Relaxed surfaces of Ta4PtNi3B4 (Pm)

Miller indices refer to the conventional cell with roughly a = 5.9 Å, b = 3.4 Å, c = 6.8 Å, beta = 90.2°. A slab's termination, or an adsorbate's site, needn't be the most stable one. Unless it was free, the lattice is the bulk crystal's, which may come from another functional.

A (001) slab (8 B, 6 Ni, 2 Pt and 8 Ta atoms), relaxed in r2SCAN with the first 9 atoms held:
24
Lattice="3.3462 0 0 0 5.9298 0 0 0 27.7742" pbc="T T F"
Ta 1.673 0.192 11.624
Ta 1.673 3.081 12.644
B 0 1.436 13.004
Pt 0 5.068 13.479
Ni 1.673 0.898 14.295
B 1.673 4.389 14.863
Ta 0 2.729 15.124
Ta 0 5.725 16.096
B 1.673 1.5 16.442
Ni 1.673 0.854 7.661
B 1.673 4.509 8.14
Ta 0 2.9 8.302
Ta 0 5.734 9.212
B 1.673 1.611 9.622
Ni 1.673 3.783 10.154
Ni 0 2.122 10.822
B 0 4.361 11.246
Ni 1.673 3.757 16.96
Ni 0 2.098 17.607
B 0 4.246 18.047
Ta 1.673 0.165 18.504
Ta 1.673 2.949 19.49
B 0 1.375 19.599
Pt 0 4.983 20.268

A (210) slab (20 B, 15 Ni, 5 Pt and 20 Ta atoms), relaxed in r2SCAN with the first 20 atoms held:
60
Lattice="6.8451 0 0 0.0476 8.9413 0 0 0 25.0007" pbc="T T F"
Ta 5.639 2.61 10.725
Ta 4.691 7.107 10.696
B 4.417 4.755 10.827
B 5.971 0.226 10.893
B 2.534 1.539 11.935
B 0.788 6.051 11.888
Ta 1.164 3.623 12.105
Ta 2.208 8.139 12.054
Ni 0.361 1.088 12.443
Pt 3.027 5.564 12.437
Ni 3.829 3.141 12.65
Ni 6.49 7.675 12.577
Ta 4.643 0.67 12.915
Ta 5.639 5.115 12.944
B 4.417 7.259 13.047
B 5.971 2.73 13.113
B 0.788 8.555 14.107
B 2.534 4.043 14.154
Ta 2.161 1.702 14.273
Ta 1.164 6.128 14.324
B 0.794 0.998 7.63
B 2.576 5.505 7.618
Ta 2.157 3.251 7.724
Ta 1.265 7.625 7.796
Pt 3.014 0.718 8.009
B 4.45 2.394 8.139
Ni 0.449 5.154 8.114
Ni 6.497 2.682 8.194
Ni 3.84 7.139 8.23
B 5.968 6.789 8.446
Ta 5.645 0.2 8.522
Ta 4.661 4.712 8.463
B 0.776 3.582 9.673
B 2.564 7.988 9.742
Ta 1.172 1.116 9.938
Ta 2.211 5.649 9.887
Pt 3.056 3.031 10.178
Ni 0.387 7.518 10.225
Ni 3.827 0.609 10.45
Ni 6.475 5.154 10.414
Ni 0.379 3.605 14.619
Pt 3.019 8.073 14.629
Ni 6.457 1.255 14.79
Ni 3.815 5.653 14.882
Ta 4.638 3.165 15.097
Ta 5.634 7.618 15.109
B 4.364 0.806 15.285
B 5.959 5.216 15.312
B 0.785 2.064 16.492
Ta 2.187 4.156 16.508
Ta 1.154 8.583 16.534
B 2.484 6.502 16.572
Ni 0.359 6.112 16.802
Pt 2.962 1.621 16.898
Ni 6.36 3.682 16.901
Ni 3.908 8.071 17.022
Ta 4.671 5.639 17.24
Ta 5.57 1.147 17.251
B 4.299 3.379 17.404
B 5.974 7.806 17.397

A (10-1) slab (12 B, 9 Ni, 3 Pt and 12 Ta atoms), relaxed in r2SCAN with the first 12 atoms held:
36
Lattice="3.3462 0 0 0 9.0203 0 0 0 27.5946" pbc="T T F"
Ni 1.673 1.662 11.95
B 0 5.597 12.065
Ni 1.673 6.828 12.393
Ta 0 8.861 12.799
B 0 2.292 13.198
Ta 1.673 4.149 13.153
B 1.673 7.978 14.228
Ta 0 6.172 14.439
Ta 1.673 1.493 14.681
Ni 0 3.482 15.139
B 1.673 4.8 15.508
Pt 0 8.586 15.645
Ni 1.673 5.588 7.56
B 0 0.418 7.81
Ni 1.673 1.587 7.99
Ta 0 3.771 8.297
Ta 1.673 8.013 8.563
B 0 6.195 8.666
B 1.673 2.897 9.645
Ta 0 1.025 9.977
Ta 1.673 5.37 10.177
Ni 0 7.348 10.62
B 1.673 8.635 10.973
Pt 0 3.441 11.146
Ni 1.673 6.805 16.441
B 0 1.767 16.599
Ni 1.673 2.982 16.934
Ta 0 4.988 17.3
Ta 1.673 0.273 17.598
B 0 7.409 17.719
B 1.673 4.136 18.824
Ta 0 2.297 19.03
Ta 1.673 6.605 19.156
Ni 0 8.684 19.507
B 1.673 0.907 19.739
Pt 0 4.77 20.176

A (101) slab (12 B, 9 Ni, 3 Pt and 12 Ta atoms), relaxed in r2SCAN with the first 14 atoms held:
36
Lattice="3.3462 0 0 0 9.0923 0 0 0 27.5307" pbc="T T F"
Ni 0 1.119 11.153
Ni 1.673 2.781 11.914
B 0 8.121 12.055
Ni 1.673 6.796 12.499
Ta 0 4.713 12.855
Ta 1.673 0.383 13.056
B 0 2.282 13.085
B 1.673 5.575 14.365
Ta 0 7.377 14.423
Ta 1.673 3.152 14.674
Pt 0 1.062 15.101
B 1.673 8.665 15.501
Ni 0 5.022 15.617
Ni 1.673 6.685 16.378
Ni 1.673 8.046 7.629
B 0 4.086 7.819
Ni 1.673 2.901 8.057
Ta 0 0.868 8.412
Ta 1.673 5.503 8.507
B 0 7.493 8.609
B 1.673 1.657 9.87
Ta 0 3.45 9.998
Ta 1.673 8.371 10.209
Pt 0 6.258 10.59
B 1.673 4.784 11.031
B 0 2.926 16.553
Ni 1.673 1.615 16.99
Ta 0 8.599 17.299
Ta 1.673 4.317 17.52
B 0 6.192 17.577
B 1.673 0.379 18.817
Ta 0 2.171 18.95
Ta 1.673 7.038 19.089
Pt 0 4.892 19.663
B 1.673 3.55 19.755
Ni 0 8.838 19.909

A (10-2) slab (16 B, 12 Ni, 4 Pt and 16 Ta atoms), relaxed in r2SCAN with the first 16 atoms held:
48
Lattice="3.3462 0 0 0 13.6455 0 0 0 26.8306" pbc="T T F"
Ta 1.673 13.27 11.561
Pt 0 11.132 11.835
Ni 1.673 9.2 12.013
Ta 0 7.201 12.214
Ni 0 1.351 12.649
Ta 0 4.121 12.875
B 1.673 5.895 13.272
B 1.673 2.473 13.432
B 0 9.383 13.399
B 0 12.877 13.419
Ta 1.673 11.151 13.968
Ni 1.673 0.285 14.134
Ta 1.673 8.14 14.535
Pt 0 6.002 14.81
Ni 1.673 4.071 14.987
Ta 0 2.071 15.188
B 0 6.169 7.708
B 0 9.412 7.697
Ta 1.673 7.74 7.993
Ni 1.673 10.428 8.21
Ta 1.673 4.848 8.568
Pt 0 2.669 8.828
Ni 1.673 0.733 9.132
Ta 0 12.395 9.255
Ni 0 6.528 9.766
Ta 0 9.245 9.942
B 1.673 11.11 10.222
B 0 0.848 10.418
B 0 4.419 10.424
B 1.673 7.614 10.445
Ta 1.673 2.652 10.936
Ni 1.673 5.395 11.158
Ni 0 9.882 15.613
Ta 0 12.616 15.896
B 1.673 0.781 16.376
B 0 4.236 16.398
B 0 7.749 16.392
B 1.673 10.923 16.393
Ta 1.673 6.044 16.903
Ni 1.673 8.783 17.024
Ta 1.673 3.004 17.475
Pt 0 0.865 17.809
Ni 1.673 12.509 17.86
Ta 0 10.496 18.166
Ni 0 4.885 18.569
Ta 0 7.6 18.835
B 1.673 5.958 19.141
B 1.673 9.203 19.071

A (102) slab (16 B, 12 Ni, 4 Pt and 16 Ta atoms), relaxed in r2SCAN with the first 19 atoms held:
48
Lattice="3.3462 0 0 0 13.7408 0 0 0 26.4292" pbc="T T F"
Ta 0 9.071 11.13
Pt 0 1.205 11.487
Ta 0 12.099 11.748
B 0 6.846 12.138
B 0 3.435 12.22
B 1.673 10.377 12.279
B 1.673 13.668 12.349
Ta 1.673 5.04 12.728
Ni 1.673 2.325 13.071
Ta 1.673 8.185 13.358
Ni 0 10.26 13.642
Ni 1.673 12.08 13.822
Ta 0 0.472 14.084
Pt 0 6.347 14.441
Ta 0 3.5 14.702
B 0 11.987 15.092
B 1.673 1.777 15.232
B 0 8.576 15.174
B 1.673 5.069 15.303
Ta 1.673 11.727 7.608
Ni 0 13.659 7.838
Ni 1.673 1.848 8.018
Ta 0 3.954 8.245
Pt 0 9.776 8.407
Ta 0 6.957 8.88
B 0 1.744 9.152
B 1.673 5.28 9.303
B 0 12.016 9.304
B 1.673 8.51 9.389
Ta 1.673 13.623 9.787
Ni 1.673 10.877 10.071
Ta 1.673 3.089 10.402
Ni 0 5.133 10.717
Ni 1.673 6.947 10.899
Ta 1.673 10.253 15.708
Ni 1.673 7.548 15.923
Ta 1.673 13.298 16.337
Ni 0 1.633 16.537
Ni 1.673 3.505 16.785
Ta 0 5.651 17.096
Ta 0 8.603 17.683
Pt 0 11.447 17.809
B 0 3.197 17.864
B 1.673 6.995 17.905
B 0 0.036 18.085
B 1.673 10.214 18.097
Ta 1.673 1.759 18.576
Ni 1.673 13.059 18.954
